Relaxed surfaces of TiTa2C2Au2 (R-3m)

Miller indices refer to the conventional cell with roughly a = 3.1 Å, c = 35.0 Å. A slab's termination, or an adsorbate's site, needn't be the most stable one. Unless it was free, the lattice is the bulk crystal's, which may come from another functional.

A (0001) slab (2 Au, 2 C, 2 Ta and 1 Ti atoms), relaxed in r2SCAN:
7
Lattice="3.1287 0 0 -1.5644 2.7096 0 0 0 24.1239" pbc="T T F"
Au 0 0 7.469
Ta 1.564 0.903 9.642
C 0 0 10.778
Ti 0 1.806 12.062
C 1.564 0.903 13.345
Ta 0 0 14.482
Au 1.564 0.903 16.655
